Relaxed structures: Fm-3m MgO(100) on I-4 InPS4(100)

6 cells of MgO(100) on 1 of InPS4(100), with [011] along [010]; the film is strained by +2.0% and −4.8% in the plane and +0.8% along its normal. The learned potential PET-MAD placed the film on the substrate, for up to three pairs of terminations. DFT then relaxed up to 6 Å on each side of the interface, with the rest of the substrate held and the rest of the film rigid, and the same atoms of each slab alone.

The interface (7 In, 54 Mg, 54 O, 7 P and 28 S atoms), relaxed in r2SCAN+rVV10:
150
Lattice="5.6373 0 0 0 9.0581 0 0 0 53.76" pbc="T T F"
S 3.793 7.943 7.287
S 1.341 5.667 7.441
P 2.586 6.724 8.444
In 5.181 8.206 9.289
S 4.073 5.721 9.6
S 1.815 7.907 9.998
S 1.068 3.353 10.102
S 4.233 1.205 10.361
P 5.627 2.244 11.442
In 2.818 4.534 11.445
S 1.331 1.145 12.517
S 4.546 3.345 12.797
S 3.909 7.874 12.919
S 1.47 5.713 13.177
In 0 0 14.268
P 2.819 6.794 14.268
S 4.167 5.713 15.358
S 1.728 7.874 15.616
S 1.091 3.345 15.738
S 4.289 1.184 15.995
P 0 2.265 17.086
In 2.819 4.529 17.086
S 1.349 1.184 18.177
S 4.546 3.345 18.435
S 3.909 7.874 18.556
S 1.47 5.713 18.814
In 0 0 19.905
P 2.819 6.794 19.905
S 4.167 5.713 20.995
S 1.732 7.893 21.252
S 1.069 3.41 21.39
S 4.299 1.171 21.635
P 0.012 2.26 22.725
In 2.836 4.531 22.751
S 1.417 1.206 23.775
S 4.562 3.324 24.101
S 3.843 7.863 24.113
S 1.552 5.696 24.577
In 0.461 8.212 24.846
P 3.07 6.701 25.692
S 4.344 5.636 26.668
S 1.871 7.97 26.822
O 2.758 0.907 29.601
O 5.576 0.905 29.575
Mg 1.348 2.418 29.63
Mg 4.163 2.42 29.629
O 2.752 3.923 29.598
O 5.575 3.926 29.581
Mg 1.345 5.436 29.637
Mg 4.162 5.439 29.599
O 2.759 6.949 29.616
O 5.578 6.95 29.619
Mg 4.168 8.455 29.646
Mg 1.347 8.453 29.652
Mg 2.757 0.909 31.731
Mg 5.575 0.909 31.733
O 1.344 2.416 31.732
O 4.168 2.416 31.731
Mg 2.757 3.927 31.724
Mg 5.573 3.928 31.725
O 1.347 5.433 31.737
O 4.165 5.433 31.733
Mg 2.759 6.942 31.734
Mg 5.573 6.941 31.73
O 1.347 8.459 31.74
O 4.167 8.459 31.739
O 2.756 0.908 33.848
O 5.575 0.907 33.848
Mg 1.347 2.417 33.848
Mg 4.166 2.417 33.848
O 2.756 3.925 33.847
O 5.575 3.925 33.847
Mg 1.347 5.434 33.848
Mg 4.166 5.434 33.847
O 2.756 6.945 33.848
O 5.575 6.945 33.848
Mg 1.347 8.455 33.848
Mg 4.166 8.455 33.849
Mg 2.756 0.906 35.963
Mg 5.575 0.906 35.963
O 1.347 2.416 35.963
O 4.165 2.416 35.963
Mg 2.756 3.926 35.963
Mg 5.575 3.926 35.963
O 1.347 5.435 35.963
O 4.165 5.435 35.963
Mg 2.756 6.945 35.963
Mg 5.575 6.945 35.963
O 1.347 8.455 35.963
O 4.165 8.455 35.963
O 2.756 0.906 38.073
O 5.575 0.906 38.073
Mg 1.347 2.416 38.073
Mg 4.165 2.416 38.073
O 2.756 3.926 38.073
O 5.575 3.926 38.073
Mg 1.347 5.435 38.073
Mg 4.165 5.435 38.073
O 2.756 6.945 38.073
O 5.575 6.945 38.073
Mg 1.347 8.455 38.073
Mg 4.165 8.455 38.073
Mg 2.756 0.906 40.182
Mg 5.575 0.906 40.182
O 1.347 2.416 40.182
O 4.165 2.416 40.182
Mg 2.756 3.926 40.182
Mg 5.575 3.926 40.182
O 1.347 5.435 40.182
O 4.165 5.435 40.182
Mg 2.756 6.945 40.182
Mg 5.575 6.945 40.182
O 1.347 8.455 40.182
O 4.165 8.455 40.182
O 2.754 0.906 42.277
O 5.573 0.906 42.277
Mg 1.345 2.416 42.295
Mg 4.164 2.416 42.295
O 2.754 3.925 42.277
O 5.573 3.925 42.277
Mg 1.345 5.435 42.295
Mg 4.164 5.435 42.295
O 2.754 6.945 42.277
O 5.573 6.945 42.277
Mg 1.345 8.454 42.295
Mg 4.164 8.454 42.295
Mg 2.753 0.906 44.4
Mg 5.572 0.906 44.4
O 1.344 2.415 44.382
O 4.162 2.415 44.382
Mg 2.753 3.925 44.4
Mg 5.572 3.925 44.4
O 1.344 5.435 44.382
O 4.162 5.435 44.382
Mg 2.753 6.945 44.4
Mg 5.572 6.945 44.4
O 1.344 8.454 44.382
O 4.162 8.454 44.382
O 2.753 0.906 46.514
O 5.572 0.906 46.514
Mg 1.344 2.415 46.501
Mg 4.162 2.415 46.501
O 2.753 3.925 46.514
O 5.572 3.925 46.514
Mg 1.344 5.435 46.501
Mg 4.162 5.435 46.501
O 2.753 6.945 46.514
O 5.572 6.945 46.514
Mg 1.344 8.454 46.501
Mg 4.162 8.454 46.501

The strained slab of Fm-3m MgO(100) alone (54 Mg and 54 O atoms), relaxed in r2SCAN+rVV10:
108
Lattice="5.6373 0 0 0 9.0581 0 0 0 30.24" pbc="T T F"
O 2.758 0.9 6.643
O 5.577 0.9 6.643
O 2.758 3.92 6.643
O 5.577 3.92 6.643
O 2.758 6.939 6.643
O 5.577 6.939 6.643
Mg 1.349 2.41 6.682
Mg 4.167 2.41 6.682
Mg 1.349 5.429 6.682
Mg 4.167 5.429 6.682
Mg 1.349 8.448 6.682
Mg 4.167 8.448 6.682
Mg 2.758 0.9 8.777
Mg 5.577 0.9 8.777
O 1.349 2.41 8.784
O 4.167 2.41 8.784
Mg 2.758 3.919 8.777
Mg 5.577 3.919 8.777
O 1.349 5.429 8.784
O 4.167 5.429 8.784
Mg 2.758 6.939 8.777
Mg 5.577 6.939 8.777
O 1.349 8.448 8.784
O 4.167 8.448 8.784
O 2.758 0.9 10.896
O 5.577 0.9 10.896
Mg 1.349 2.41 10.896
Mg 4.168 2.41 10.896
O 2.758 3.919 10.896
O 5.577 3.919 10.896
Mg 1.349 5.429 10.896
Mg 4.168 5.429 10.896
O 2.758 6.939 10.896
O 5.577 6.939 10.896
Mg 1.349 8.448 10.896
Mg 4.168 8.448 10.896
Mg 2.759 0.9 13.011
Mg 5.577 0.9 13.011
O 1.349 2.41 13.011
O 4.168 2.41 13.011
Mg 2.759 3.919 13.011
Mg 5.577 3.919 13.011
O 1.349 5.429 13.011
O 4.168 5.429 13.011
Mg 2.759 6.939 13.011
Mg 5.577 6.939 13.011
O 1.349 8.448 13.011
O 4.168 8.448 13.011
O 2.759 0.9 15.12
O 5.577 0.9 15.12
Mg 1.349 2.41 15.12
Mg 4.168 2.41 15.12
O 2.759 3.919 15.12
O 5.577 3.919 15.12
Mg 1.349 5.429 15.12
Mg 4.168 5.429 15.12
O 2.759 6.939 15.12
O 5.577 6.939 15.12
Mg 1.349 8.448 15.12
Mg 4.168 8.448 15.12
Mg 2.759 0.9 17.23
Mg 5.577 0.9 17.23
O 1.349 2.41 17.23
O 4.168 2.41 17.23
Mg 2.759 3.919 17.23
Mg 5.577 3.919 17.23
O 1.349 5.429 17.23
O 4.168 5.429 17.23
Mg 2.759 6.939 17.23
Mg 5.577 6.939 17.23
O 1.349 8.448 17.23
O 4.168 8.448 17.23
O 2.757 0.9 19.324
O 5.575 0.9 19.324
Mg 1.348 2.409 19.342
Mg 4.166 2.409 19.342
O 2.757 3.919 19.324
O 5.575 3.919 19.324
Mg 1.348 5.429 19.342
Mg 4.166 5.429 19.342
O 2.757 6.938 19.324
O 5.575 6.938 19.324
Mg 1.348 8.448 19.342
Mg 4.166 8.448 19.342
Mg 2.756 0.9 21.447
Mg 5.574 0.9 21.447
O 1.346 2.409 21.43
O 4.165 2.409 21.43
Mg 2.756 3.919 21.447
Mg 5.574 3.919 21.447
O 1.346 5.428 21.43
O 4.165 5.428 21.43
Mg 2.756 6.938 21.447
Mg 5.574 6.938 21.447
O 1.346 8.448 21.43
O 4.165 8.448 21.43
Mg 1.346 2.409 23.548
Mg 4.165 2.409 23.548
Mg 1.346 5.428 23.548
Mg 4.165 5.428 23.548
Mg 1.346 8.448 23.548
Mg 4.165 8.448 23.548
O 2.755 0.899 23.562
O 5.574 0.899 23.562
O 2.755 3.919 23.562
O 5.574 3.919 23.562
O 2.755 6.938 23.562
O 5.574 6.938 23.562
